Relaxed structures from a DFT study of these cases:
- MoCl5 adsorbed on a full inhibitor layer of butylphosphonic acid (bound by BuPO3H2 + OH* → PC4H10O3* + H2O; 4.5 per nm²) on hydroxylated monoclinic ZrO2(-111), with 4.5 bridging OH per nm²
- the reaction [C4H10O3P]H* + MoCl5 → [C4H10O3P]MoCl4* + HCl at a full inhibitor layer of butylphosphonic acid (bound by BuPO3H2 + OH* → PC4H10O3* + H2O; 4.5 per nm²) on hydroxylated monoclinic ZrO2(-111), with 4.5 bridging OH per nm²
- the reaction MoCl5 → MoCl4* + Cl* at a full inhibitor layer of butylphosphonic acid (bound by BuPO3H2 + OH* → PC4H10O3* + H2O; 4.5 per nm²) on hydroxylated monoclinic ZrO2(-111), with 4.5 bridging OH per nm²
- the reaction O-H* + MoCl5 → O-MoCl4* + HCl at a full inhibitor layer of butylphosphonic acid (bound by BuPO3H2 + OH* → PC4H10O3* + H2O; 4.5 per nm²) on hydroxylated monoclinic ZrO2(-111), with 4.5 bridging OH per nm²
- MoCl5 adsorbed on a full inhibitor layer of butylphosphonic acid (bound by BuPO3H2 + OH* → PC4H10O3* + H2O; 4.5 per nm²), less one molecule per cell, on hydroxylated monoclinic ZrO2(-111), with 4.5 bridging OH per nm²
- the reaction [C4H10O3P]H* + MoCl5 → [C4H10O3P]MoCl4* + HCl at a full inhibitor layer of butylphosphonic acid (bound by BuPO3H2 + OH* → PC4H10O3* + H2O; 4.5 per nm²), less one molecule per cell, on hydroxylated monoclinic ZrO2(-111), with 4.5 bridging OH per nm²
- the reaction O-H* + MoCl5 → O-MoCl4* + HCl at a full inhibitor layer of butylphosphonic acid (bound by BuPO3H2 + OH* → PC4H10O3* + H2O; 4.5 per nm²), less one molecule per cell, on hydroxylated monoclinic ZrO2(-111), with 4.5 bridging OH per nm²
- the reaction MoCl5 → MoCl4* + Cl* at a full inhibitor layer of butylphosphonic acid (bound by BuPO3H2 + OH* → PC4H10O3* + H2O; 4.5 per nm²), less one molecule per cell, on hydroxylated monoclinic ZrO2(-111), with 4.5 bridging OH per nm²

They can include metastable forms and reference structures, such as a clean host or a free molecule. Learned potentials proposed many of the starting structures, and made any amorphous part.

A slab (C20H57O88P5Zr36), relaxed in r2SCAN+rVV10 with the first 45 atoms held:
206
Lattice="11.9703 0 0 -4.9808 11.1149 0 0 0 30" pbc="T T F"
H 0.136 2.003 6.001
H 6.455 5.707 6.001
H 0.808 9.414 6
H 7.439 2.711 6.131
H 1.79 6.416 6.131
H -3.862 10.115 6.135
O -0.314 2.757 6.399
O 6.005 6.461 6.4
O 0.357 10.167 6.4
O 7.946 3.331 6.665
O 2.297 7.037 6.664
O -3.355 10.739 6.665
O 10.665 0.424 7.316
O 5.014 4.129 7.315
O -0.636 7.834 7.316
O 4.149 0.677 7.63
O 8.146 0.699 7.563
Zr 9.684 2.355 7.648
O -1.501 4.382 7.631
O 2.496 4.404 7.561
Zr 4.033 6.059 7.648
O -3.155 8.109 7.562
O 4.819 8.087 7.63
Zr -1.617 9.764 7.648
Zr 3.741 2.632 8.046
Zr -1.91 6.337 8.046
Zr 4.411 10.042 8.046
Zr 6.226 0.108 8.101
Zr 0.575 3.813 8.1
Zr 6.894 7.518 8.101
O 1.751 2.014 8.175
O 8.07 5.719 8.178
O 2.42 9.424 8.178
Zr 0.501 0.4 8.405
Zr 6.821 4.106 8.405
Zr 1.17 7.811 8.405
O 5.89 2.14 8.743
O 0.24 5.845 8.743
O 6.559 9.55 8.743
O -0.659 2.231 9.026
O 5.661 5.936 9.027
O 0.01 9.641 9.027
O 8.57 3.07 9.241
O 2.919 6.775 9.241
O -2.731 10.48 9.241
O 3.811 3.035 9.99
O -1.846 6.725 9.99
O 4.472 10.433 9.976
O 6.682 0.199 10.323
O 1.025 3.909 10.316
O 7.353 7.601 10.319
O 0.235 0.305 10.537
O 6.57 4.029 10.546
O 0.911 7.723 10.543
Zr 5.538 2.05 10.876
Zr -0.106 5.756 10.891
Zr 6.219 9.445 10.864
O 4.251 0.468 11.023
O -1.412 4.169 11.028
O 4.909 7.867 11.021
Zr -0.277 2.338 11.124
Zr 8.623 3.555 11.245
Zr 6.059 6.058 11.161
Zr 0.406 9.746 11.156
Zr -2.668 10.95 11.236
Zr 2.968 7.249 11.26
O 9.743 1.734 11.426
O 4.109 5.445 11.438
O -1.54 9.146 11.417
Zr 8.44 0.146 11.572
Zr 2.798 3.878 11.587
Zr -2.828 7.557 11.601
O 1.807 1.879 11.783
O 8.124 5.582 11.872
O 2.452 9.269 11.865
O 7.302 2.009 12.104
O 1.664 5.692 12.095
O -3.971 9.384 12.077
O 5.134 10.243 12.433
O 4.538 2.912 12.494
O -1.116 6.605 12.496
O -0.178 2.826 13.155
O 6.144 6.556 13.193
O 0.444 10.205 13.196
O 8.945 3.679 13.437
O -2.298 11.106 13.414
O 3.302 7.35 13.476
O 8.074 0.06 13.675
O 2.462 3.748 13.703
O -3.178 7.504 13.721
O 0.155 0.18 13.83
Zr 1.477 1.726 13.854
Zr 7.878 5.505 13.991
Zr 2.186 9.164 14.002
O 0.888 7.57 14.19
Zr -3.618 9.533 14.241
Zr 7.686 2.077 14.252
O 6.559 3.934 14.259
Zr 2.043 5.751 14.331
Zr 5.194 10.751 14.424
Zr 4.604 3.398 14.498
Zr -1.096 7.063 14.573
O 5.768 1.5 14.683
Zr -1.312 3.62 14.686
O 0.128 5.079 14.666
Zr 5.021 7.377 14.727
O 6.468 8.929 14.702
O 9.704 1.649 14.776
Zr -0.579 10.946 14.794
O 4.12 5.364 14.91
O -1.615 9.1 14.973
O 3.214 1.764 15.096
O -2.357 5.45 15.078
O 3.948 9.185 15.095
O 1.13 9.983 15.664
O 0.52 2.034 15.77
O 6.901 6.287 15.768
H 3.088 1.667 16.05
O -3.485 10.812 16.074
O 7.987 2.816 16.433
O 1.951 6.209 16.412
O 11.015 0.04 16.49
H 1.483 10.297 16.5
P 0.434 0.693 16.569
O -0.47 7.008 16.666
O 4.812 3.056 16.813
O 10.415 3.449 16.841
O 5.01 7.274 16.911
O 4.237 0.542 16.998
P 6.284 6.489 17.164
H 10.02 0.785 17.323
H 7.016 1.927 17.257
P 0.74 6.376 17.332
P 9.161 2.805 17.435
H 5.523 4.415 17.405
H -0.341 4.468 17.519
P 4.922 1.746 17.625
H 7.494 8.369 17.703
H 2.353 8.814 17.716
O 6.43 1.395 17.879
O 9.431 1.353 17.935
O 6.043 5.127 17.886
O 0.361 4.98 17.981
H 0.688 9.257 18.119
H 8.398 6.938 18.168
C 7.406 7.4 18.209
C 0.756 1.166 18.26
H 1.758 1.6 18.263
H 0.065 1.986 18.479
C 1.589 8.769 18.502
H 8.705 4.753 18.603
C 1.254 7.305 18.778
C 8.701 3.703 18.907
H 3.27 2.56 19.068
H 7.664 3.452 19.134
H -3.591 10.405 19.104
H 2.115 6.768 19.186
H 6.648 10.702 19.228
C 0.642 0.066 19.305
C 4.214 2.041 19.25
H 4.202 9.316 19.287
H 0.443 7.227 19.511
H 2.082 10.595 19.508
H 5.632 3.631 19.614
H 5.828 7.734 19.648
H 3.97 1.071 19.694
C 6.912 7.583 19.65
C 2.101 9.524 19.73
H -1.329 3.565 19.889
H 2.699 4.407 20.018
H 7.339 8.507 20.045
C 9.578 3.491 20.147
C 3.519 9.13 20.121
C 5.094 2.874 20.188
H 4.1 5.458 20.19
H 6.88 5.501 20.209
H 9.736 1.345 20.37
H 3.591 8.07 20.378
H 5.849 2.22 20.632
H 8.362 6.343 20.626
C 7.27 6.445 20.596
H 1.416 9.36 20.571
C 0.824 0.629 20.711
C 3.462 4.746 20.723
H 1.82 1.076 20.795
H 0.114 1.451 20.844
H 9.38 4.328 20.824
H 8.222 2.01 20.919
C 9.302 2.192 20.905
H 3.872 9.702 20.983
C 4.298 3.596 21.275
H 2.947 5.284 21.522
H -3.623 9.906 21.734
H 6.619 10.263 21.747
H 3.658 2.882 21.806
C -4.357 10.713 21.81
H 5 3.989 22.016
C 6.736 6.686 22.001
H 5.645 6.763 21.994
C 9.823 2.248 22.336
H -1.083 2.493 22.364
H 7.128 7.617 22.419
H 7.008 5.875 22.679
H 0.725 0.046 22.801
H 9.69 1.293 22.849
H 9.299 3.014 22.912

A slab (C20H57O88P5Zr36), relaxed in r2SCAN+rVV10 with the first 45 atoms held:
206
Lattice="11.9703 0 0 -4.9808 11.1149 0 0 0 30" pbc="T T F"
H 0.136 2.003 6.001
H 6.455 5.707 6.001
H 0.808 9.414 6
H 7.439 2.711 6.131
H 1.79 6.416 6.131
H -3.862 10.115 6.135
O -0.314 2.757 6.399
O 6.005 6.461 6.4
O 0.357 10.167 6.4
O 7.946 3.331 6.665
O 2.297 7.037 6.664
O -3.355 10.739 6.665
O 10.665 0.424 7.316
O 5.014 4.129 7.315
O -0.636 7.834 7.316
O 4.149 0.677 7.63
O 8.146 0.699 7.563
Zr 9.684 2.355 7.648
O -1.501 4.382 7.631
O 2.496 4.404 7.561
Zr 4.033 6.059 7.648
O -3.155 8.109 7.562
O 4.819 8.087 7.63
Zr -1.617 9.764 7.648
Zr 3.741 2.632 8.046
Zr -1.91 6.337 8.046
Zr 4.411 10.042 8.046
Zr 6.226 0.108 8.101
Zr 0.575 3.813 8.1
Zr 6.894 7.518 8.101
O 1.751 2.014 8.175
O 8.07 5.719 8.178
O 2.42 9.424 8.178
Zr 0.501 0.4 8.405
Zr 6.821 4.106 8.405
Zr 1.17 7.811 8.405
O 5.89 2.14 8.743
O 0.24 5.845 8.743
O 6.559 9.55 8.743
O -0.659 2.231 9.026
O 5.661 5.936 9.027
O 0.01 9.641 9.027
O 8.57 3.07 9.241
O 2.919 6.775 9.241
O -2.731 10.48 9.241
O 3.811 3.041 9.992
O -1.843 6.728 9.988
O 4.47 10.441 9.977
O 6.684 0.199 10.315
O 1.029 3.902 10.323
O 7.351 7.607 10.315
O 0.237 0.313 10.538
O 6.567 4.027 10.548
O 0.915 7.72 10.539
Zr 5.537 2.049 10.882
Zr -0.107 5.75 10.887
Zr 6.215 9.45 10.866
O 4.246 0.467 10.998
O -1.405 4.167 11.044
O 4.905 7.871 11.007
Zr 0.409 9.741 11.114
Zr -0.267 2.338 11.151
Zr 8.619 3.554 11.247
Zr 6.058 6.058 11.159
Zr -2.676 10.961 11.238
Zr 2.975 7.249 11.258
O 9.747 1.738 11.435
O -1.533 9.154 11.426
O 4.109 5.439 11.452
Zr 8.44 0.153 11.581
Zr 2.804 3.855 11.601
Zr -2.835 7.57 11.595
O 1.808 1.878 11.816
O 8.128 5.591 11.856
O 2.448 9.274 11.865
O 7.3 2.003 12.104
O 1.666 5.683 12.099
O -3.974 9.394 12.071
O 5.135 10.256 12.437
O 4.516 2.867 12.509
O -1.113 6.614 12.484
O 0.476 10.273 13.142
O -0.157 2.816 13.194
O 6.152 6.592 13.169
O 8.942 3.697 13.422
O -2.304 11.1 13.408
O 3.299 7.379 13.459
O 8.064 0.069 13.695
O 2.471 3.734 13.749
O -3.173 7.517 13.715
O 0.174 0.189 13.866
Zr 1.513 1.728 13.931
Zr 7.865 5.507 13.973
Zr 2.205 9.175 14.003
O 6.518 3.938 14.146
O 0.887 7.612 14.183
Zr 7.676 2.104 14.279
Zr 2.046 5.767 14.293
Zr -3.623 9.539 14.261
Zr 5.201 10.768 14.437
Zr 4.594 3.407 14.53
Zr -1.099 7.072 14.544
O 0.124 5.104 14.642
Zr -1.334 3.647 14.672
Zr 5.027 7.383 14.723
O 6.463 8.934 14.684
Zr -0.549 10.943 14.667
O 5.795 1.503 14.806
O 9.7 1.669 14.765
O 4.112 5.404 14.855
O -1.581 9.122 14.951
O 3.298 1.684 15.135
O -2.365 5.477 15.062
O 3.944 9.192 15.099
O 6.86 6.268 15.705
O 1.083 9.979 15.729
O 0.621 1.957 15.88
H 3.261 1.577 16.183
O -3.539 10.682 16.153
O 7.987 3.07 16.282
H 1.605 10.549 16.305
O 1.97 6.212 16.373
O 10.966 0.054 16.483
O -0.487 6.986 16.642
P 0.424 0.613 16.656
O -1.523 3.443 16.812
O 4.728 3.48 16.828
O 5.125 7.388 16.931
P 6.403 6.599 17.142
H 9.894 0.858 17.232
P 9.093 2.905 17.318
P 0.759 6.414 17.284
O 3.508 1.39 17.529
H -0.299 4.488 17.508
H 5.628 4.612 17.47
H 7.74 8.481 17.51
H 8.657 6.988 17.58
O 9.218 1.406 17.76
O 0.434 4.991 17.944
C 7.739 7.472 17.94
P 4.052 2.723 17.983
O 6.194 5.293 17.964
H 2.219 3.984 18.078
H 1.53 8.409 18.095
H 6.685 1.36 18.328
C 0.645 0.966 18.403
H 0.411 2.028 18.531
H 1.713 0.861 18.599
O 2.938 3.642 18.64
H 8.775 4.843 18.586
C 1.299 7.474 18.617
H 3.207 6.459 18.747
C 8.771 3.779 18.841
H 5.371 0.37 18.934
H 10.728 0.333 19.242
C 6.018 1.217 19.185
H 7.765 3.548 19.194
H 6.943 10.177 19.173
H 0.442 7.679 19.267
C 11.792 0.129 19.377
C 5.138 2.452 19.381
C 2.511 6.976 19.415
H 3.221 10.641 19.401
H -1.143 3.585 19.492
C 7.739 7.528 19.466
H -2.878 9.199 19.533
H 5.719 3.358 19.573
H -2.097 7.638 19.602
H 3.058 7.847 19.79
H 6.855 8.067 19.825
C 9.822 3.474 19.91
H 7.667 6.516 19.877
C -2.96 8.2 19.977
H 1.822 9.844 20.129
H 4.479 2.312 20.244
H 9.732 2.428 20.221
H 1.595 5.206 20.237
C 2.557 10.64 20.27
C 6.836 0.867 20.423
H 7.567 1.657 20.624
C 2.143 6.082 20.593
H 4.056 5.084 20.719
C 0.214 0.432 20.821
H -2.143 5.427 20.79
H 1.227 0.059 21.008
H 0.264 1.519 20.955
C 9.7 4.39 21.121
H 3.153 10.389 21.149
H 6.168 0.837 21.293
H 1.461 6.628 21.257
C 3.374 5.637 21.369
H 8.686 4.32 21.534
C -2.903 8.296 21.495
H 10.224 0.31 21.724
H 6.088 9.883 21.663
H -0.229 4.153 21.801
H 3.918 6.497 21.767
H -1.984 8.78 21.829
C 6.225 10.956 21.825
H -3.743 8.874 21.884
H -2.946 7.306 21.954
C -1.244 4.064 22.196
H 3.11 4.99 22.208
H 10.601 3.041 22.56
H 6.561 11.099 22.854
H -1.328 4.736 23.052

A slab (C20H57O88P5Zr36), relaxed in r2SCAN+rVV10 with the first 45 atoms held:
206
Lattice="11.9703 0 0 -4.9808 11.1149 0 0 0 30" pbc="T T F"
H 0.136 2.003 6.001
H 6.455 5.707 6.001
H 0.808 9.414 6
H 7.439 2.711 6.131
H 1.79 6.416 6.131
H -3.862 10.115 6.135
O -0.314 2.757 6.399
O 6.005 6.461 6.4
O 0.357 10.167 6.4
O 7.946 3.331 6.665
O 2.297 7.037 6.664
O -3.355 10.739 6.665
O 10.665 0.424 7.316
O 5.014 4.129 7.315
O -0.636 7.834 7.316
O 4.149 0.677 7.63
O 8.146 0.699 7.563
Zr 9.684 2.355 7.648
O -1.501 4.382 7.631
O 2.496 4.404 7.561
Zr 4.033 6.059 7.648
O -3.155 8.109 7.562
O 4.819 8.087 7.63
Zr -1.617 9.764 7.648
Zr 3.741 2.632 8.046
Zr -1.91 6.337 8.046
Zr 4.411 10.042 8.046
Zr 6.226 0.108 8.101
Zr 0.575 3.813 8.1
Zr 6.894 7.518 8.101
O 1.751 2.014 8.175
O 8.07 5.719 8.178
O 2.42 9.424 8.178
Zr 0.501 0.4 8.405
Zr 6.821 4.106 8.405
Zr 1.17 7.811 8.405
O 5.89 2.14 8.743
O 0.24 5.845 8.743
O 6.559 9.55 8.743
O -0.659 2.231 9.026
O 5.661 5.936 9.027
O 0.01 9.641 9.027
O 8.57 3.07 9.241
O 2.919 6.775 9.241
O -2.731 10.48 9.241
O 3.811 3.041 9.992
O -1.843 6.728 9.988
O 4.47 10.442 9.977
O 6.684 0.2 10.316
O 1.029 3.902 10.323
O 7.352 7.607 10.315
O 0.237 0.313 10.538
O 6.567 4.027 10.548
O 0.914 7.72 10.539
Zr 5.537 2.05 10.882
Zr -0.107 5.75 10.887
Zr 6.216 9.45 10.866
O 4.247 0.467 10.999
O -1.405 4.167 11.044
O 4.904 7.871 11.005
Zr 0.409 9.741 11.116
Zr -0.267 2.338 11.151
Zr 8.619 3.553 11.246
Zr 6.058 6.058 11.158
Zr -2.675 10.961 11.238
Zr 2.975 7.249 11.258
O 9.747 1.738 11.436
O -1.533 9.154 11.426
O 4.109 5.44 11.451
Zr 8.44 0.153 11.581
Zr 2.805 3.855 11.6
Zr -2.834 7.569 11.595
O 1.808 1.878 11.816
O 8.128 5.591 11.855
O 2.447 9.275 11.864
O 7.3 2.004 12.104
O 1.666 5.682 12.097
O -3.973 9.393 12.071
O 5.134 10.255 12.437
O 4.517 2.869 12.509
O -1.113 6.614 12.487
O 0.474 10.27 13.145
O -0.156 2.818 13.194
O 6.153 6.593 13.168
O 8.943 3.698 13.424
O -2.302 11.1 13.408
O 3.301 7.379 13.458
O 8.063 0.068 13.694
O 2.472 3.733 13.749
O -3.172 7.516 13.715
O 0.173 0.19 13.863
Zr 1.514 1.727 13.931
Zr 7.868 5.508 13.972
Zr 2.206 9.175 14.003
O 6.519 3.94 14.15
O 0.887 7.609 14.178
Zr 7.673 2.103 14.279
Zr 2.046 5.767 14.29
Zr -3.622 9.538 14.258
Zr 5.2 10.768 14.435
Zr 4.593 3.407 14.53
Zr -1.096 7.072 14.548
O 0.121 5.106 14.647
Zr -1.333 3.645 14.672
Zr 5.028 7.382 14.722
O 6.464 8.934 14.684
Zr -0.547 10.942 14.672
O 5.79 1.506 14.802
O 9.698 1.668 14.763
O 4.115 5.406 14.853
O -1.582 9.12 14.951
O 3.295 1.684 15.139
O -2.365 5.479 15.07
O 3.945 9.191 15.1
O 6.859 6.27 15.699
O 1.086 9.976 15.724
O 0.62 1.961 15.878
O -3.534 10.687 16.144
H 3.287 1.552 16.179
O 7.972 3.05 16.289
H 1.598 10.522 16.329
O 1.971 6.201 16.362
O 10.97 0.052 16.479
P 0.426 0.614 16.649
O -0.462 7.017 16.657
O -1.538 3.432 16.809
O 4.696 3.486 16.834
O 5.131 7.387 16.94
P 6.408 6.593 17.139
H 9.896 0.845 17.229
P 9.082 2.886 17.319
P 0.768 6.402 17.285
O 3.599 1.323 17.523
H -0.33 4.487 17.481
H 5.616 4.607 17.465
H 7.765 8.462 17.512
H 8.664 6.958 17.574
O 9.217 1.388 17.758
O 0.413 4.974 17.915
C 7.753 7.452 17.938
P 4.035 2.696 17.977
H 2.157 3.908 18.001
O 6.198 5.281 17.952
H 1.73 8.292 18.246
C 0.655 0.961 18.394
H 6.726 1.461 18.508
H 0.385 2.012 18.537
H 1.728 0.887 18.577
O 2.837 3.533 18.589
H 8.789 4.82 18.599
H 3.238 6.257 18.627
C 1.383 7.345 18.675
C 8.769 3.755 18.848
H 5.425 0.448 19.095
H 7.009 10.138 19.126
H 10.768 0.266 19.245
H 7.761 3.538 19.204
C 6.019 1.336 19.335
C 11.838 0.081 19.361
C 5.08 2.536 19.421
C 2.529 6.612 19.38
H 0.557 7.572 19.356
H -1.144 3.503 19.467
C 7.756 7.497 19.464
H 5.613 3.477 19.588
H -2.078 7.544 19.595
H -2.81 9.128 19.561
H 6.888 8.058 19.828
H 3.369 10.98 19.795
C 9.826 3.427 19.905
H 2.131 5.724 19.88
H 7.652 6.484 19.867
H 3.749 8.31 19.865
C -2.924 8.123 19.984
H 9.709 2.386 20.226
H 4.392 2.413 20.264
H 1.954 10.078 20.333
H 5.054 6.208 20.367
C 3.29 7.463 20.387
C 6.773 1.091 20.635
C 2.603 10.923 20.572
C 0.277 0.354 20.806
H -2.087 5.389 20.758
H 7.423 1.945 20.86
H 1.302 -0.001 20.965
H 0.304 1.437 20.97
C 9.757 4.358 21.107
C 4.365 6.645 21.093
H 2.6 7.886 21.125
H 6.051 1.036 21.457
C -2.867 8.179 21.504
H 3.095 10.699 21.52
H 8.758 4.306 21.556
H 6.19 9.761 21.611
H 10.311 0.172 21.75
H -0.15 4.119 21.714
H 3.918 5.823 21.659
H 4.947 7.253 21.789
C 6.319 10.828 21.81
H -2.986 7.183 21.938
H -1.915 8.583 21.854
H -3.663 8.808 21.906
C -1.15 4.036 22.147
H -1.264 3.016 22.522
H 6.678 10.938 22.836
H -1.203 4.714 23.001

A slab (C20Cl5H57MoO88P5Zr36, net moment 1 μB), relaxed in r2SCAN+rVV10 with the first 45 atoms held:
212
Lattice="11.9703 0 0 -4.9808 11.1149 0 0 0 32.5" pbc="T T F"
H 0.136 2.003 6.001
H 6.455 5.707 6.001
H 0.808 9.414 6
H 7.439 2.711 6.131
H 1.79 6.416 6.131
H -3.862 10.115 6.135
O -0.314 2.757 6.399
O 6.005 6.461 6.4
O 0.357 10.167 6.4
O 7.946 3.331 6.665
O 2.297 7.037 6.664
O -3.355 10.739 6.665
O 10.665 0.424 7.316
O 5.014 4.129 7.315
O -0.636 7.834 7.316
O 4.149 0.677 7.63
O 8.146 0.699 7.563
Zr 9.684 2.355 7.648
O -1.501 4.382 7.631
O 2.496 4.404 7.561
Zr 4.033 6.059 7.648
O -3.155 8.109 7.562
O 4.819 8.087 7.63
Zr -1.617 9.764 7.648
Zr 3.741 2.632 8.046
Zr -1.91 6.337 8.046
Zr 4.411 10.042 8.046
Zr 6.226 0.108 8.101
Zr 0.575 3.813 8.1
Zr 6.894 7.518 8.101
O 1.751 2.014 8.175
O 8.07 5.719 8.178
O 2.42 9.424 8.178
Zr 0.501 0.4 8.405
Zr 6.821 4.106 8.405
Zr 1.17 7.811 8.405
O 5.89 2.14 8.743
O 0.24 5.845 8.743
O 6.559 9.55 8.743
O -0.659 2.231 9.026
O 5.661 5.936 9.027
O 0.01 9.641 9.027
O 8.57 3.07 9.241
O 2.919 6.775 9.241
O -2.731 10.48 9.241
O 3.801 3.033 9.988
O -1.846 6.718 9.988
O 4.469 10.435 9.976
O 6.679 0.195 10.318
O 1.027 3.897 10.328
O 7.351 7.601 10.311
O 0.24 0.316 10.54
O 6.565 4.027 10.544
O 0.915 7.724 10.543
Zr 5.533 2.055 10.878
Zr -0.103 5.753 10.895
Zr 6.219 9.44 10.852
O 4.249 0.464 11.026
O 4.906 7.873 11.021
O -1.4 4.162 11.066
Zr 0.405 9.745 11.138
Zr -0.264 2.34 11.164
Zr 8.618 3.552 11.242
Zr 6.055 6.055 11.159
Zr -2.68 10.954 11.23
Zr 2.968 7.24 11.261
O 9.75 1.737 11.429
O 4.104 5.443 11.43
O -1.537 9.151 11.42
Zr 8.433 0.162 11.568
Zr 2.799 3.87 11.602
Zr -2.832 7.559 11.593
O 1.815 1.871 11.831
O 8.124 5.583 11.856
O 2.458 9.271 11.867
O 7.304 2.006 12.098
O 1.661 5.687 12.109
O -3.984 9.39 12.07
O 5.161 10.28 12.422
O 4.521 2.901 12.479
O -1.111 6.616 12.482
O -0.155 2.785 13.229
O 6.134 6.563 13.175
O 0.487 10.253 13.186
O 8.938 3.672 13.419
O -2.333 11.065 13.39
O 3.294 7.363 13.466
O 8.078 0.058 13.67
O 2.456 3.744 13.738
O -3.186 7.501 13.701
Zr 1.578 1.721 13.934
O 0.2 0.185 13.983
Zr 7.851 5.487 13.974
Zr 2.221 9.157 13.982
O 6.523 3.928 14.18
O 0.886 7.614 14.181
Zr 7.677 2.091 14.282
Zr -3.629 9.5 14.255
Zr 2.029 5.766 14.363
Zr 5.205 10.744 14.386
Zr 4.56 3.358 14.513
Zr -1.11 7.092 14.554
O 5.794 1.502 14.696
Zr -1.351 3.65 14.657
O 0.116 5.087 14.67
Zr 5.019 7.35 14.742
O 6.447 8.923 14.678
Zr -0.619 11.024 14.655
O 9.716 1.63 14.801
O 4.083 5.39 14.895
O -1.608 9.133 14.916
O 3.325 1.683 15.063
O -2.368 5.47 15.052
O 3.963 9.176 15.077
O 6.912 6.326 15.693
O 0.739 1.813 16.037
O 8.035 3.128 16.289
Cl 1.151 10.05 16.255
O -3.56 10.483 16.279
O 1.89 6.299 16.422
O -0.526 7.102 16.607
O 6.014 11.09 16.587
H 1.75 2.74 16.695
P 0.533 0.48 16.795
O -1.45 3.384 16.81
O 4.857 3.42 16.791
O 5.124 7.306 16.953
H 10.31 0.536 17.063
O 2.331 3.473 17.068
P 6.442 6.576 17.143
P 9.13 3.004 17.329
P 0.692 6.56 17.344
H 5.824 4.504 17.4
H -0.294 4.624 17.565
P 3.693 3.148 17.726
H 8.657 7.036 17.708
H 7.689 8.494 17.672
O 9.251 1.454 17.764
O 6.326 5.222 17.898
C 7.699 7.462 18.037
O 3.617 1.63 18.129
O 0.26 5.231 18.098
H 8.406 1.127 18.161
H 2.082 8.189 18.251
H 4.47 1.26 18.45
C 0.69 0.78 18.555
H 9.026 4.948 18.632
H 0.53 1.854 18.707
H 3.772 5.217 18.747
C 1.219 7.659 18.661
H 1.735 0.581 18.804
H 0.428 8.403 18.786
C 8.87 3.887 18.856
Cl 6.528 1.282 19.011
H 7.831 3.767 19.163
C 3.699 4.203 19.161
H 6.827 10.022 19.242
H 10.687 0.248 19.269
C 6.745 11.09 19.462
H -1.11 3.522 19.648
H 2.682 4.106 19.555
C 7.59 7.402 19.563
H 5.73 3.942 19.889
H 2.067 6.06 19.858
H 7.513 6.36 19.89
H -2.263 7.556 19.851
H 6.667 7.893 19.894
H -3.086 9.092 19.863
C 9.817 3.417 19.966
C 1.57 7.017 20.01
H 9.643 2.354 20.164
C -3.168 8.057 20.214
C 4.715 4.002 20.284
Cl -0.64 10.483 20.338
H -0.333 6.137 20.462
H 2.299 7.66 20.509
O 2.736 9.966 20.452
H 4.797 6.095 20.738
H 4.523 3.051 20.792
C 0.066 0.226 20.935
C 0.379 6.821 20.935
Mo 1.542 10.967 21.02
H 0.113 1.307 21.11
H -2.136 5.248 21.096
H -0.137 7.777 21.064
H -3.919 10.949 21.171
C 9.6 4.192 21.258
C 4.627 5.156 21.279
H 8.54 4.141 21.521
H 5.882 9.657 21.649
H 10.011 0.079 21.695
H 3.608 5.219 21.674
C -3.207 8.024 21.734
C 6.005 10.725 21.848
Cl 7.37 1.674 22.143
H 6.645 5.026 22.055
H 8.715 6.997 22.104
H 7.888 8.552 22.119
H -0.47 3.67 22.162
H 1.273 5.307 22.212
H -2.318 8.494 22.159
C 0.799 6.289 22.297
C -1.536 3.631 22.399
C 5.618 5.034 22.426
H 10.168 2.589 22.593
H 1.513 6.967 22.77
H 6.27 10.842 22.899
H 5.465 4.109 22.985
H -0.055 6.187 22.969
Cl 1.038 9.975 23.047
H 5.521 5.869 23.121
H -1.69 4.191 23.322
